Relaxed structures from a DFT study of interstitial C near the interface of SiO2 on 4H-SiC(1-100)

They can include metastable forms and reference structures, such as a clean host or a free molecule. Learned potentials proposed many of the starting structures, and made any amorphous part.

A periodic cell (C161H8O138Si224, charge -1, net moment 1 μB), relaxed in HSE06:
531
Lattice="12.3112 10.0772 0 -12.3112 10.0772 0 -0.1149 0.7693 25.09" pbc="T T T"
Si -4.683 5.163 0.2
Si 4.534 5.273 0.178
C -4.54 7.068 0.209
C 7.772 7.067 0.211
C -7.696 7.186 0.164
C 1.498 7.18 0.249
C 4.615 7.188 0.167
H -9.269 10.018 0.182
H 3.046 10.023 0.19
Si -4.679 15.24 0.194
Si 4.533 15.35 0.186
Si 1.483 5.289 0.32
Si 1.486 15.365 0.331
C 1.497 17.254 0.253
Si -1.563 5.139 0.359
C -1.563 7.031 0.374
Si -1.551 15.217 0.362
C -1.561 17.108 0.379
Si 3.032 2.778 1.121
C -3.157 4.535 1.139
Si -9.247 7.754 1.142
Si -6.138 7.764 1.065
Si 3.065 7.755 1.144
Si 6.173 7.764 1.068
Si -6.206 12.761 1.142
Si 3.034 12.855 1.133
C -6.229 14.647 1.051
C -3.147 14.612 1.129
C 6.079 14.647 1.062
Si -0.014 2.642 1.165
Si -3.123 2.689 1.242
C -0.011 4.529 1.171
C 3.039 4.672 1.182
Si -3.089 7.75 1.21
Si -0.024 7.754 1.193
Si 9.221 7.75 1.214
C -9.261 9.621 1.206
C -6.134 9.647 1.17
C -3.108 9.646 1.192
C -0.067 9.633 1.208
C 3.052 9.623 1.213
C 6.174 9.648 1.178
C 9.196 9.646 1.198
Si -0.008 12.72 1.174
Si -3.116 12.767 1.233
Si 6.102 12.762 1.155
C -0.003 14.606 1.189
C 3.042 14.748 1.195
Si -0.025 17.83 1.198
C -0.073 19.708 1.207
C 1.533 2.079 2.026
Si -10.806 10.264 2.049
Si -7.711 10.272 2.028
Si 4.6 10.272 2.039
C -7.755 12.17 1.997
C 1.538 12.157 2.04
C 4.556 12.171 2.014
C -1.564 2.074 2.08
Si -4.636 10.26 2.098
Si -1.579 10.257 2.108
Si 1.509 10.264 2.056
Si 7.67 10.26 2.107
Si 10.728 10.257 2.11
C -4.668 12.155 2.065
C -1.56 12.152 2.081
C 7.638 12.155 2.08
Si -6.196 5.209 2.884
Si -3.127 5.204 2.925
Si -0.03 5.193 2.942
Si 3.048 5.241 2.946
Si 6.118 5.208 2.873
C -6.155 7.107 2.86
C -0.02 7.095 2.948
C 3.06 7.13 2.927
C 6.155 7.109 2.862
Si -3.12 15.282 2.914
C 3.059 17.206 2.926
C -3.096 7.099 2.956
Si -0.023 15.27 2.961
Si 3.051 15.32 2.959
C -3.098 17.178 2.959
C -0.022 17.17 2.953
Si -1.565 2.697 3.841
Si 1.517 2.698 3.81
C -4.663 4.584 3.807
C -1.58 4.584 3.82
C 1.504 4.588 3.818
C 4.591 4.59 3.79
Si -7.702 7.743 3.789
Si -4.64 7.727 3.817
Si -1.556 7.725 3.844
Si 1.519 7.74 3.832
Si 4.609 7.743 3.794
Si 7.668 7.728 3.824
C -10.809 9.625 3.822
C -7.71 9.629 3.804
C -4.633 9.614 3.847
C 1.508 9.628 3.831
C 4.601 9.632 3.816
Si -7.735 12.774 3.792
Si -4.652 12.775 3.825
Si -1.564 12.774 3.842
Si 1.52 12.775 3.824
Si 4.576 12.778 3.807
Si 7.655 12.774 3.839
C -4.651 14.664 3.782
C -1.579 14.662 3.824
C 1.518 14.664 3.848
C 4.591 14.668 3.811
Si -1.56 17.802 3.848
Si 1.517 17.816 3.831
C -1.567 9.614 3.86
C 7.672 9.616 3.859
C 10.739 9.614 3.862
Si -0.026 0.178 4.726
C -0.026 2.076 4.707
Si -9.26 10.25 4.696
Si -6.18 10.253 4.705
Si -3.101 10.253 4.737
Si -0.024 10.255 4.729
Si 3.054 10.252 4.711
Si 6.127 10.254 4.722
Si 9.207 10.251 4.744
C -9.267 12.144 4.681
C -6.189 12.144 4.672
C 3.05 12.148 4.706
C 6.116 12.148 4.697
C 9.204 12.149 4.721
C -3.105 12.151 4.715
C -0.023 12.152 4.712
Si -4.647 5.215 5.59
Si -1.569 5.218 5.603
Si 1.497 5.216 5.586
Si 4.592 5.215 5.566
C -7.71 7.111 5.572
C -4.635 7.103 5.588
C -1.559 7.109 5.613
C 1.515 7.113 5.61
C 4.601 7.114 5.579
C 7.668 7.11 5.597
Si -4.639 15.293 5.562
Si -1.576 15.296 5.608
Si 1.506 15.293 5.621
Si 4.591 15.295 5.587
C -1.566 17.186 5.617
C 1.509 17.184 5.608
C 3.029 4.583 6.421
Si -6.193 12.759 6.447
C -6.164 14.655 6.402
Si -0.028 2.702 6.482
C -3.103 4.587 6.482
C -0.037 4.592 6.5
Si -6.169 7.729 6.469
Si -3.099 7.737 6.49
Si -0.025 7.735 6.508
Si 3.063 7.732 6.496
Si 6.131 7.734 6.49
C -9.272 9.603 6.465
C -6.165 9.604 6.466
C -3.092 9.625 6.501
C -0.025 9.625 6.501
C 3.05 9.622 6.489
C 6.132 9.623 6.492
C 9.213 9.626 6.51
Si -9.255 12.761 6.459
Si -3.104 12.778 6.491
Si -0.034 12.778 6.485
Si 3.046 12.773 6.478
Si 6.125 12.772 6.466
Si 9.213 12.776 6.494
C -3.111 14.668 6.491
C -0.042 14.666 6.498
C 3.055 14.664 6.496
C 6.123 14.659 6.465
Si -3.106 17.813 6.5
Si -0.031 17.814 6.505
Si 3.056 17.804 6.479
C -0.03 19.702 6.496
C 1.5 2.075 7.345
Si -7.718 10.222 7.323
C -7.718 12.07 7.268
C 4.59 12.143 7.334
C -4.646 12.151 7.34
C -1.558 2.085 7.392
Si 4.591 10.243 7.374
Si -10.8 10.255 7.371
Si -4.638 10.255 7.366
Si -1.557 10.263 7.395
Si 1.509 10.258 7.382
Si 7.672 10.258 7.38
Si 10.754 10.264 7.397
C -1.559 12.162 7.39
C 1.498 12.153 7.358
C 7.666 12.152 7.354
Si 3.02 5.203 8.194
C -6.165 7.107 8.238
Si -6.172 15.283 8.162
Si 6.124 15.297 8.232
Si -3.096 5.224 8.262
Si -0.037 5.223 8.295
C -3.095 7.113 8.262
C -0.034 7.117 8.292
C 3.058 7.104 8.284
C 6.142 7.102 8.264
Si -3.123 15.302 8.284
Si -0.055 15.301 8.281
Si 3.053 15.297 8.282
C -3.106 17.197 8.277
C -0.041 17.191 8.287
C 3.061 17.187 8.266
C 4.582 4.463 8.78
Si -7.714 12.719 9.046
Si 1.499 2.693 9.119
C -4.652 4.594 9.092
Si -7.688 7.732 9.134
Si -4.632 7.742 9.142
C -10.813 9.617 9.144
C -7.711 9.608 9.102
C -4.619 9.614 9.129
C 4.597 9.593 9.145
Si -4.656 12.778 9.114
Si 1.486 12.775 9.127
Si 4.594 12.782 9.082
Si 7.666 12.785 9.121
C -4.684 14.677 9.142
C 1.487 14.666 9.147
Si 1.511 17.817 9.147
Si -1.554 2.714 9.182
C -1.579 4.606 9.213
C 1.508 4.591 9.173
Si -1.58 7.749 9.18
Si 1.515 7.745 9.162
Si 4.619 7.688 9.192
Si 7.671 7.748 9.164
C -1.549 9.638 9.171
C 1.503 9.633 9.161
C 7.681 9.636 9.151
C 10.758 9.64 9.174
Si -1.561 12.791 9.18
C -1.588 14.684 9.208
C 4.609 14.669 9.164
Si -1.582 17.828 9.184
C -9.276 12.093 9.878
C -6.166 12.111 9.935
C 3.053 12.126 9.911
Si -9.253 10.227 9.992
Si 3.06 10.228 10.019
Si -6.167 10.258 9.975
Si -3.095 10.276 10.032
Si 6.131 10.267 10.002
Si 9.22 10.28 10.046
C -3.112 12.157 9.999
C 6.11 12.15 9.957
C 9.198 12.163 10.017
C -0.014 2.104 10.092
Si -0.024 10.276 10.085
C -0.014 12.18 10.103
Si -0.017 20.354 10.076
C 4.687 4.241 10.202
Si -4.663 5.243 10.835
C -7.645 7.118 10.92
C -4.634 7.139 10.928
C 1.513 7.16 10.946
Si -4.688 15.342 10.923
Si 1.481 15.322 10.913
C 1.521 17.212 10.928
Si -1.593 5.268 11.02
Si 1.497 5.273 10.961
C -1.607 7.161 10.985
C 4.664 7.179 11.04
C 7.676 7.169 10.955
Si -1.591 15.34 11.011
Si 4.648 15.305 10.972
C -1.598 17.239 10.991
Si 4.694 5.363 11.503
Si -9.194 12.883 11.538
Si 3.032 12.788 11.604
C -6.177 9.687 11.74
Si 6.073 12.763 11.707
Si -6.289 12.885 11.659
C 3.033 14.675 11.733
C -3.193 4.579 11.774
Si 3.081 7.738 11.833
Si -6.141 7.822 11.819
Si -0.046 7.778 11.809
C -9.224 9.586 11.778
C 3.063 9.605 11.813
C -3.095 9.706 11.822
C 6.152 9.724 11.782
C 9.232 9.713 11.839
Si -3.115 12.77 11.766
Si 9.22 12.779 11.786
C 6.207 14.635 11.844
C -3.165 14.653 11.798
Si 3.116 17.794 11.763
Si -0.025 17.855 11.804
Si 0.011 2.77 11.905
C -0.053 4.672 11.944
C 2.945 4.673 11.942
Si -3.145 7.834 11.862
Si 6.191 7.865 11.872
C -0.027 9.642 11.888
Si -0.023 12.842 11.917
C -0.044 14.737 11.922
Si -3.131 17.914 11.875
C -0.005 19.72 11.876
C -5.995 14.724 12.139
C 1.651 2.097 12.597
Si -7.711 10.337 12.624
Si -4.676 10.365 12.633
C -7.79 12.227 12.583
C -4.726 12.227 12.604
C 1.606 12.152 12.649
C 4.514 12.193 12.587
C 7.614 12.222 12.635
C -1.559 2.107 12.698
Si -10.718 10.271 12.66
Si 1.556 10.251 12.696
Si 4.59 10.309 12.657
Si 7.669 10.361 12.681
C -1.587 12.178 12.697
Si -1.564 10.31 12.783
Si 10.78 10.315 12.777
O -3.621 4.964 13.125
O -3.434 14.947 13.211
O 3.283 17.016 13.214
O 3.181 6.983 13.307
O -0.121 7.12 13.31
O -0.08 17.19 13.303
O -5.931 7.52 13.447
Si 2.984 15.431 13.433
O -3.349 7.588 13.495
O 6.393 7.551 13.501
Si 7.152 14.544 13.503
O -3.336 17.649 13.506
Si 2.858 5.394 13.602
Si 0.016 5.53 13.646
Si 0.077 15.597 13.608
H -1.624 2.496 13.722
H -1.669 12.575 13.717
Si -4.969 14.48 13.657
O 2.104 2.572 13.895
O 2.115 12.632 13.928
O -4.887 12.853 13.913
O 7.321 12.937 13.87
H -7.672 9.874 14.027
H 4.632 9.859 14.063
Si -8.575 12.919 14.099
Si 3.754 12.883 14.112
O 1.717 9.746 14.23
O -10.57 9.766 14.2
O -4.709 9.757 14.153
O 7.648 9.753 14.198
O 1.562 15.347 14.18
Si -4.665 8.135 14.31
O 3.993 14.505 14.315
O 3.935 4.467 14.418
O 1.448 5.324 14.366
Si 7.683 8.126 14.351
O -1.502 9.855 14.363
O 10.831 9.856 14.353
O -5.692 5.133 14.839
O -1.022 5.115 14.816
O -0.91 15.179 14.814
O -5.457 15.165 15.012
O -8.151 12.202 15.466
O 4.178 12.189 15.482
Si -10.532 9.044 15.636
Si 1.749 9.027 15.672
O 2.808 17.861 15.723
O 2.776 7.769 15.775
O 7.694 7.846 15.946
O -4.672 7.864 15.908
Si -1.142 9.433 15.887
O 0.258 18.64 15.939
Si -1.102 19.526 15.874
O 0.224 8.554 15.963
Si -1.003 4.709 16.381
O 5.076 6.436 16.408
Si -1.012 14.765 16.368
Si -6.187 15.268 16.442
Si 6.094 15.261 16.361
O -1.315 3.125 16.477
O -7.232 6.444 16.451
O -1.313 13.178 16.457
O -2.366 8.688 16.603
O -2.322 18.795 16.607
O -10.017 10.127 16.738
Si -8.318 7.564 16.816
Si 3.999 7.551 16.826
O 2.276 10.123 16.757
O -0.823 10.707 16.811
O 11.535 10.732 16.779
Si -8.127 12.948 16.897
Si 4.172 12.946 16.911
O -6.832 13.883 16.961
O 5.453 13.901 16.956
O -2.272 15.506 17.041
O 2.949 3.891 17.114
O 0.429 4.953 17.139
O -2.189 5.48 17.139
O -7.676 9.057 17.086
O 4.627 9.054 17.081
O 2.919 13.952 17.092
O -4.891 5.272 17.229
Si -3.824 8.377 17.225
O 0.394 15.017 17.176
Si 8.55 8.381 17.251
Si -0.616 2.061 17.471
Si -0.635 12.124 17.476
O -5.003 15.45 17.489
O 0.929 2.458 17.714
Si -8.712 10.181 17.705
Si 3.591 10.173 17.712
O 0.913 12.514 17.715
Si 1.521 3.959 17.836
Si 1.501 14.017 17.843
O -8.129 11.678 17.911
O 4.167 11.676 17.923
Si -3.542 5.555 18.014
O -4.534 9.665 17.964
O 7.799 9.655 17.976
Si -3.528 15.643 18.054
O 3.3 7.117 18.226
O 3.256 17.22 18.202
O -3.684 7.164 18.328
O -3.553 17.261 18.359
O -1.274 2.143 18.936
O -1.286 12.236 18.943
O -3.472 4.391 19.159
O -9.11 9.629 19.178
O 3.204 9.614 19.184
O -3.383 14.463 19.177
O 1.79 4.364 19.375
O 1.8 14.413 19.379
Si -8.974 8.051 19.542
Si -4.301 10.222 19.502
Si 8.016 10.223 19.512
Si 3.345 8.038 19.557
O -2.733 9.805 19.644
O 9.586 9.819 19.656
O -4.424 11.884 19.786
O 7.875 11.881 19.793
O -7.501 7.794 20.143
O 4.812 7.799 20.176
Si -3.751 13.343 20.325
Si 8.537 13.347 20.321
O 2.079 7.639 20.45
O -0.617 8.186 20.361
O -0.608 18.273 20.368
Si -1.04 2.187 20.536
O -5.309 9.332 20.469
O 7.008 9.334 20.478
Si -1.039 12.257 20.543
O 2.084 17.728 20.453
Si -1.645 9.393 20.759
Si -1.638 19.478 20.769
Si 1.199 4.364 20.875
Si 1.203 14.433 20.878
O 0.184 3.115 21.017
O 0.185 13.187 21.025
O -2.418 2.824 21.087
O 0.395 5.767 21.066
Si 0.617 7.372 21.071
Si -6.211 8.084 21.066
Si 6.111 8.088 21.083
O -0.784 10.74 21.055
O 11.523 10.753 21.071
O -2.415 12.877 21.116
O 0.407 15.842 21.053
Si 0.623 17.45 21.071
O -5.389 6.692 21.247
O 6.937 6.698 21.251
O -4.536 14.276 21.435
O 7.764 14.271 21.447
O 2.43 4.16 21.944
O -2.631 8.98 21.962
O 9.685 8.979 21.967
O 2.429 14.232 21.954
Si -4.526 5.661 22.17
Si -4.514 15.738 22.169
O -3.085 6.435 22.353
O -3.072 16.509 22.36
O -6.831 8.354 22.526
O 5.502 8.361 22.547
O 0.637 7.917 22.577
O 0.642 17.978 22.583
Si -2.938 7.892 23.081
O -9.372 8.981 23.143
O 2.945 8.973 23.136
Si -2.93 17.968 23.086
Si 2.741 4.514 23.493
Si 2.741 14.586 23.504
Si -7.833 8.932 23.629
Si 4.481 8.934 23.635
O -5.004 5.479 23.721
Si 1.416 8.797 23.662
O -11.549 10.298 23.704
O 0.777 10.307 23.706
O -4.997 15.553 23.716
Si 1.411 18.87 23.666
O 4.091 5.422 23.756
O -7.333 10.492 23.754
O 4.968 10.498 23.763
O 4.091 15.494 23.766
O 1.457 5.426 23.909
O -4.308 8.235 23.926
O 8.011 8.236 23.93
O -1.807 10.94 23.913
O 10.489 10.939 23.915
O -4.653 10.972 23.878
O 7.648 10.972 23.884
O 1.458 15.496 23.922
H -1.639 5.499 24.036
H -1.602 15.578 24.04
O -1.663 8.109 24.06
O -1.656 18.188 24.066
Si -0.333 1.029 24.583
O 2.857 3.266 24.562
Si -0.321 11.112 24.586
Si -6.127 11.189 24.57
Si 6.176 11.192 24.579
Si -3.23 11.278 24.62
Si 9.069 11.278 24.626
O 2.86 13.34 24.575
O -0.099 2.646 24.776
O -0.086 12.728 24.785
O -6.34 12.796 24.753
O 5.964 12.799 24.766
O -3.216 12.898 24.823
O 9.08 12.898 24.831
